Relaxed structures: P3221 SiO2(01-11) on Ia-3 In2O3(100)

3 cells of SiO2(01-11) on 1 of In2O3(100), with [10-1-1] along [001]; the film is strained by +4.9% and −1.8% in the plane and +0.1% along its normal. The learned potential PET-MAD placed the film on the substrate, for up to three pairs of terminations. DFT then relaxed up to 6 Å on each side of the interface, with the rest of the substrate held and the rest of the film rigid, and the same atoms of each slab alone.

The strained slab of P3221 SiO2(01-11) alone (108 O and 54 Si atoms), relaxed in r2SCAN+rVV10:
162
Lattice="10.1503 0 0 0 10.1503 0 0 0 32" pbc="T T F"
O 1.272 3.264 6.577
O 4.67 6.65 6.592
O 6.393 9.543 6.619
O 4.115 3.465 7.35
O 7.602 6.757 7.304
O 6.45 2.042 7.506
Si 2.616 2.93 7.53
O 10.021 5.454 7.474
Si 6.042 6.348 7.502
O 3.168 8.833 7.48
O 2.838 1.338 7.616
Si 6.674 0.396 7.738
O 6.273 4.751 7.651
Si 0.491 3.999 7.843
Si 3.942 7.449 7.851
O 9.719 8.076 7.851
Si 5.609 3.316 8.003
Si 9.029 6.622 8.015
Si 2.46 10.071 8.252
O 0.833 0.009 8.362
O 8.289 0.252 8.378
Si 9.557 9.495 8.567
O 9.504 3.251 8.738
O 1.878 3.811 8.743
O 5.361 7.272 8.718
O 2.835 6.645 8.772
O 5.785 0.142 9.12
O 5.572 3.294 9.641
O 8.977 6.481 9.659
O 2.955 9.944 9.773
Si 9.389 3.057 10.351
Si 2.67 6.486 10.381
O 9.432 9.021 10.424
O 9.634 1.475 10.712
O 2.774 2.262 10.73
O 6.157 5.649 10.727
Si 5.974 9.955 10.657
O 7.958 3.638 10.841
Si 6.362 4.037 10.838
O 1.201 7.137 10.786
Si 9.749 7.305 10.808
O 2.777 4.972 10.908
Si 3.222 0.738 11.042
O 6.228 8.386 10.979
O 0.474 3.765 11.133
O 3.896 7.224 11.136
O 7.32 0.494 11.229
Si 8.869 0.244 11.385
Si 2.085 3.594 11.366
Si 5.496 6.996 11.365
O 4.761 0.505 11.48
O 2.303 0.14 12.209
O 5.687 3.524 12.209
O 9.07 6.907 12.209
O 9.155 0.052 12.958
O 2.388 3.435 12.958
O 5.772 6.818 12.958
Si 5.8 3.296 13.805
Si 9.184 6.679 13.805
Si 2.417 10.063 13.805
O 9.343 2.461 14.007
O 2.576 5.844 14.007
O 5.959 9.228 14.007
O 6.029 1.722 14.1
O 9.412 5.105 14.1
O 2.645 8.488 14.1
Si 9.66 0.881 14.244
Si 2.893 4.265 14.244
Si 6.277 7.648 14.244
O 3.737 0.629 14.386
O 7.12 4.012 14.386
O 0.354 7.396 14.386
O 1.089 0.559 14.482
O 4.472 3.943 14.482
O 7.856 7.326 14.482
Si 5.311 0.403 14.684
Si 8.694 3.787 14.684
Si 1.928 7.17 14.684
O 8.829 0.381 15.533
O 2.062 3.765 15.533
O 5.446 7.148 15.533
O 5.531 0.292 16.281
O 8.914 3.676 16.281
O 2.147 7.059 16.281
Si 8.943 0.153 17.128
Si 2.176 3.537 17.128
Si 5.559 6.92 17.128
O 5.719 2.702 17.33
O 9.102 6.085 17.33
O 2.335 9.469 17.33
O 2.405 1.962 17.424
O 5.788 5.346 17.424
O 9.171 8.729 17.424
Si 6.036 1.122 17.568
Si 9.419 4.506 17.568
Si 2.653 7.889 17.568
O 0.113 0.869 17.71
O 3.496 4.253 17.71
O 6.88 7.636 17.71
O 7.615 0.8 17.805
O 0.848 4.184 17.805
O 4.232 7.567 17.805
Si 1.687 0.644 18.007
Si 5.07 4.028 18.007
Si 8.454 7.411 18.007
O 5.205 0.622 18.856
O 8.589 4.005 18.856
O 1.822 7.389 18.856
O 1.907 0.533 19.604
O 5.29 3.917 19.604
O 8.674 7.3 19.604
Si 5.331 0.358 20.442
Si 8.715 3.742 20.442
Si 1.948 7.125 20.442
O 2.161 2.952 20.537
O 5.544 6.335 20.537
O 8.928 9.719 20.537
O 8.89 2.169 20.688
O 2.123 5.553 20.688
O 5.507 8.936 20.688
Si 2.421 1.389 20.859
Si 5.804 4.773 20.859
Si 9.188 8.156 20.859
O 6.648 1.042 21.055
O 10.032 4.426 21.055
O 3.265 7.809 21.055
O 4.003 1.006 21.214
O 7.387 4.389 21.214
O 0.62 7.773 21.214
Si 8.244 0.833 21.312
Si 1.477 4.216 21.312
Si 4.861 7.6 21.312
O 1.536 0.976 22.133
O 4.919 4.36 22.133
O 8.302 7.743 22.133
O 8.549 0.634 22.862
O 1.782 4.018 22.862
O 5.166 7.401 22.862
Si 1.582 0.618 23.703
O 8.758 3.079 23.689
Si 4.965 4.002 23.703
O 1.991 6.463 23.689
Si 8.349 7.385 23.703
O 5.374 9.846 23.689
O 5.233 2.383 23.763
O 8.616 5.766 23.763
O 1.849 9.15 23.763
Si 4.539 0.989 23.861
Si 7.923 4.372 23.861
Si 1.156 7.756 23.861
O 3.025 1.138 24.286
Si 8.834 1.446 24.279
O 6.409 4.521 24.286
Si 2.067 4.829 24.279
O 9.792 7.905 24.286
Si 5.451 8.212 24.279
O 0.319 1.162 24.481
O 3.702 4.545 24.481
O 7.086 7.929 24.481
O 7.862 1.228 25.436
O 1.095 4.611 25.436
O 4.478 7.995 25.436

The interface (64 In, 204 O and 54 Si atoms), relaxed in r2SCAN+rVV10:
322
Lattice="10.1503 0 0 0 10.1503 0 0 0 56" pbc="T T F"
O 9.063 6.175 7.239
In 9.81 7.582 8.447
In 8.007 5.124 8.656
In 4.911 7.549 8.765
O 1.586 8.314 8.89
In 2.464 0.05 8.979
O 6.762 7.004 8.999
O 3.758 1.6 9.343
O 6.848 0.972 9.538
O 9.254 3.575 9.454
O 3.711 6.112 9.544
O 8.887 9.05 9.535
O 6.502 4.15 9.727
O 4.015 9.008 9.845
O 1.096 1.173 9.988
O 9.12 6.37 10.117
In 7.719 2.528 10.564
In 5.231 0.528 10.679
In 2.558 7.486 10.792
In 7.685 7.775 10.841
In 2.567 2.405 10.909
In 5.186 5.231 10.878
In 10.044 4.728 10.99
In 10.078 9.917 10.963
O 3.969 3.799 11.781
O 1.167 6.225 11.8
O 6.163 8.992 11.76
O 9.011 1.278 11.852
O 1.588 8.976 12.045
O 6.661 6.248 12.098
O 3.58 1.018 12.16
O 6.303 1.668 12.22
O 1.238 3.496 12.153
O 8.538 3.937 12.223
O 3.912 6.586 12.245
O 8.939 8.676 12.377
In 7.537 0.091 13.023
In 2.576 5.068 13.032
In 5.429 7.638 13.329
In 4.767 2.494 13.38
In 9.784 2.545 13.378
In 0.34 7.61 13.361
In 7.593 5.089 13.696
In 2.547 10.12 13.686
O 8.582 1.111 14.549
O 1.201 1.568 14.459
O 6.276 3.507 14.459
O 3.507 3.964 14.549
O 1.568 6.186 14.549
O 8.949 6.643 14.459
O 3.874 8.582 14.459
O 6.643 9.04 14.549
O 3.964 1.201 14.916
O 9.04 3.874 14.916
O 6.186 6.276 14.916
O 1.111 8.949 14.916
In 0 0.34 15.886
In 2.538 2.538 15.886
In 7.613 2.538 15.886
In 5.075 4.735 15.886
In 0 5.415 15.886
In 2.538 7.613 15.886
In 7.613 7.613 15.886
In 5.075 9.81 15.886
O 6.186 1.201 16.855
O 1.111 3.874 16.855
O 3.964 6.276 16.855
O 9.04 8.949 16.855
O 1.568 1.111 17.222
O 6.643 3.964 17.222
O 8.582 6.186 17.222
O 3.507 9.04 17.222
O 8.949 1.568 17.312
O 3.874 3.507 17.312
O 1.201 6.643 17.312
O 6.276 8.582 17.312
In 7.613 0 18.083
In 2.538 5.075 18.083
In 0.34 2.538 18.423
In 5.415 2.538 18.423
In 4.735 7.613 18.423
In 9.81 7.613 18.423
In 2.538 0 18.764
In 7.613 5.075 18.764
O 3.874 1.568 19.534
O 8.949 3.507 19.534
O 6.276 6.643 19.534
O 1.201 8.582 19.534
O 6.643 1.111 19.624
O 1.568 3.964 19.624
O 3.507 6.186 19.624
O 8.582 9.04 19.624
O 1.111 1.201 19.991
O 6.186 3.874 19.991
O 9.04 6.276 19.991
O 3.964 8.949 19.991
In 5.075 0.34 20.961
In 2.538 2.538 20.961
In 7.613 2.538 20.961
In 0 4.735 20.961
In 5.075 5.415 20.961
In 2.538 7.613 20.961
In 7.613 7.613 20.961
In 0 9.81 20.961
O 9.04 1.201 21.93
O 3.964 3.874 21.93
O 1.111 6.276 21.93
O 6.186 8.949 21.93
O 3.507 1.111 22.297
O 8.582 3.964 22.297
O 6.643 6.186 22.297
O 1.568 9.04 22.297
O 6.276 1.568 22.388
O 1.201 3.507 22.388
O 3.874 6.643 22.388
O 8.949 8.582 22.388
In 2.544 5.06 23.138
In 7.6 0.029 23.159
In 4.741 2.502 23.489
In 9.796 2.545 23.493
In 0.357 7.611 23.5
In 5.364 7.657 23.517
In 7.604 5.086 23.829
In 2.594 10.058 23.843
O 1.185 1.453 24.434
O 6.272 3.5 24.591
O 3.5 3.88 24.627
O 1.595 6.198 24.629
O 6.525 9.149 24.636
O 8.534 1.182 24.743
O 8.942 6.661 24.728
O 3.841 8.521 24.851
O 6.206 6.303 25.009
O 4.039 1.08 25.089
O 9.017 3.931 25.074
O 1.15 8.887 25.065
In 2.508 2.384 25.873
In 5.043 4.777 25.937
In 0.115 5.428 25.931
In 7.537 7.769 25.895
In 10.138 0.256 25.954
In 7.583 2.623 26.086
In 2.467 7.604 26.243
In 4.935 9.735 26.32
O 1.114 3.779 26.766
O 3.854 6.15 26.9
O 8.95 8.983 26.861
O 1.499 1.029 27.178
O 3.735 3.326 27.294
O 6.609 4.075 27.304
O 6.26 8.533 27.34
O 1.097 6.53 27.422
O 5.985 1.204 27.514
O 8.755 1.658 27.58
In 2.547 4.997 27.99
O 3.534 8.801 28.049
In 7.593 10.015 28.063
In 0.41 2.448 28.234
In 5.338 2.951 28.468
O 1.103 4.36 29.356
O 4.309 4.476 29.584
Si 3.687 8.485 29.612
O 7.383 9.253 29.925
O 0.481 1.686 30.098
O 4.469 7.093 30.087
O 2.243 8.461 30.384
O 4.401 9.705 30.503
O 6.533 5.341 30.65
Si 4.907 5.605 30.556
O 3.119 1.917 30.838
Si 0.632 4.862 30.797
O 9.162 5.029 30.801
O 9.843 8.638 30.764
O 5.784 1.635 31.104
Si 8.354 9.123 31.139
Si 1.506 2.146 31.196
Si 4.297 0.916 31.306
O 1.147 6.314 31.272
Si 1.05 7.935 31.292
Si 7.755 4.709 31.47
O 7.771 3.08 31.618
O 1.216 3.67 31.777
O 8.226 0.475 31.904
Si 7.173 1.66 31.93
O 4.363 5.301 32.084
O 7.866 8.087 32.307
O 1.269 1.165 32.464
O 1.081 8.354 32.879
O 4.286 0.873 32.966
O 7.639 5.183 33.012
Si 4.131 4.898 33.607
O 6.737 1.573 33.739
O 4.732 3.379 33.941
Si 7.594 8.162 33.879
Si 0.896 1.394 33.989
O 2.576 5.003 34.017
O 10.092 4.955 34.01
O 3.379 8.278 34.013
Si 4.977 1.794 34.086
O 6.004 8.257 34.108
O 9.429 1.627 34.173
Si 1.829 8.708 34.245
Si 8.569 5.417 34.296
O 8.173 9.518 34.536
O 1.524 2.738 34.598
O 4.834 6.002 34.568
O 1.547 0.105 34.715
Si 8.099 0.934 34.706
Si 1.281 4.333 34.682
O 8.376 6.983 34.669
Si 4.667 7.609 34.718
O 4.616 1.161 35.522
O 7.999 4.545 35.522
O 1.232 7.928 35.522
O 7.91 1.246 36.271
O 1.143 4.63 36.271
O 4.527 8.013 36.271
Si 4.388 1.275 37.118
Si 7.771 4.658 37.118
Si 1.004 8.041 37.118
O 0.169 1.434 37.319
O 3.553 4.817 37.319
O 6.936 8.201 37.319
O 2.813 1.503 37.413
O 6.197 4.887 37.413
O 9.58 8.27 37.413
Si 8.74 1.751 37.557
Si 1.973 5.135 37.557
Si 5.357 8.518 37.557
O 5.104 2.595 37.699
O 8.487 5.978 37.699
O 1.721 9.362 37.699
O 8.418 3.33 37.794
O 1.651 6.714 37.794
O 5.035 10.097 37.794
Si 1.495 0.786 37.997
Si 4.879 4.169 37.997
Si 8.262 7.552 37.997
O 8.24 0.921 38.845
O 1.473 4.304 38.845
O 4.856 7.687 38.845
O 1.384 1.005 39.594
O 4.768 4.389 39.594
O 8.151 7.772 39.594
Si 8.012 1.034 40.441
Si 1.245 4.417 40.441
Si 4.629 7.801 40.441
O 3.793 1.193 40.643
O 7.177 4.577 40.643
O 0.41 7.96 40.643
O 6.438 1.263 40.736
O 9.821 4.646 40.736
O 3.054 8.029 40.736
Si 2.214 1.51 40.88
Si 5.598 4.894 40.88
Si 8.981 8.277 40.88
O 8.728 2.354 41.022
O 1.961 5.738 41.022
O 5.345 9.121 41.022
O 1.892 3.09 41.118
O 5.276 6.473 41.118
O 8.659 9.856 41.118
Si 5.12 0.545 41.32
Si 8.503 3.928 41.32
Si 1.736 7.312 41.32
O 1.714 0.68 42.168
O 5.097 4.063 42.168
O 8.481 7.447 42.168
O 5.008 0.765 42.917
O 8.392 4.148 42.917
O 1.625 7.531 42.917
Si 1.45 0.806 43.755
O 7.427 1.019 43.85
Si 4.834 4.189 43.755
O 0.66 4.402 43.85
Si 8.217 7.572 43.755
O 4.044 7.786 43.85
O 10.028 0.981 44
O 3.261 4.364 44
O 6.644 7.748 44
Si 5.865 1.279 44.172
Si 9.248 4.662 44.172
Si 2.481 8.046 44.172
O 2.134 2.123 44.368
O 5.518 5.506 44.368
O 8.901 8.89 44.368
O 5.481 2.861 44.527
O 8.864 6.245 44.527
O 2.098 9.628 44.527
Si 8.692 0.335 44.624
Si 1.925 3.719 44.624
Si 5.308 7.102 44.624
O 5.452 0.394 45.446
O 8.835 3.777 45.446
O 2.068 7.16 45.446
O 8.493 0.64 46.175
O 1.726 4.024 46.175
O 5.11 7.407 46.175
Si 5.094 0.44 47.016
O 0.788 0.849 47.002
Si 8.477 3.823 47.016
O 4.171 4.232 47.002
Si 1.71 7.207 47.016
O 7.555 7.616 47.002
O 3.475 0.707 47.076
O 6.858 4.09 47.076
O 0.091 7.474 47.076
Si 2.081 0.014 47.174
Si 5.464 3.397 47.174
Si 8.848 6.781 47.174
Si 9.304 0.925 47.592
O 5.613 1.883 47.599
Si 2.537 4.309 47.592
O 8.997 5.267 47.599
Si 5.921 7.692 47.592
O 2.23 8.65 47.599
O 9.021 2.56 47.794
O 2.254 5.944 47.794
O 5.637 9.327 47.794
O 2.32 3.336 48.749
O 5.703 6.72 48.749
O 9.087 10.103 48.749
